CsAlHf2S5O (Amm2)

CsAlHf2S5O was modelled from RbAlHf2O6 (P4/mmm; itself a randomly generated crystal) by replacing 83.3% of the O by S in an ordered pattern, then replacing Rb by Cs.

How was it computed?
VASP relaxed the cell in PBE, with PBE PAW potentials (O, Al, S, Cs_sv, Hf_pv), a 520 eV cutoff, Gaussian smearing of 0.02 eV. That geometry also served for the hybrid HSE06@PBE (GPAW). A copy was also relaxed with the machine-learned potential SevenNet-l3i5.

Computing times, on virtual CPUs of a shared server
Method | k-points | One run
PBE (VASP) | 4×4×5 | not given
mBJ (VASP) | 4×4×5 | not given
HSE06@PBE (GPAW) | 2×2×3 | 80 s on 4 CPUs
SevenNet-l3i5 | n/a | under 1 s on 1 CPU
One run is the wall time to compute the 10-atom cell from scratch, at fixed geometry with those k-points, plus any analysis of its bands, orbitals and charges, which differs between methods.

The HSE06@PBE k-mesh misses a band edge, which was reached by a step of 0.24 eV along the PBE bands. The formation energy's elemental references include the S8 molecule.

Where are the atoms?
data_CsAlHf2S5O
_symmetry_space_group_name_H-M 'Amm2'
_symmetry_Int_Tables_number 38
_cell_length_a 4.97
_cell_length_b 9.274
_cell_length_c 10.283
_cell_angle_alpha 90
_cell_angle_beta 90
_cell_angle_gamma 90
loop_
_atom_site_label
_atom_site_fract_x
_atom_site_fract_y
_atom_site_fract_z
S1 0.5 0.2963 0.24
S2 0 0.2489 0.0002
S3 0 0 0.2244
O1 0 0 0.8217
Al1 0 0 0.0028
Cs1 0.5 0 0.4549
Hf1 0 0.2864 0.2578

What does the calculation predict?
Property | Method and value
Band gap (eV) | PBE gives 1.07, HSE06@PBE gives 2.00
Formation energy (eV/atom) | PBE gives −1.494, SevenNet-l3i5 gives −1.531
Volume per atom (Å³) | PBE gives 23.70, SevenNet-l3i5 gives 23.79
Bulk modulus (GPa) | SevenNet-l3i5 gives 61
Harmonic-mean hole mass (m_e) | PBE gives 0.88

In PBE the gap is indirect; the valence edge is mainly S p; the conduction edge is mainly Hf d.

What is known of its stability?
At 0 K, SevenNet-l3i5 finds no imaginary vibration in a supercell of 80 atoms.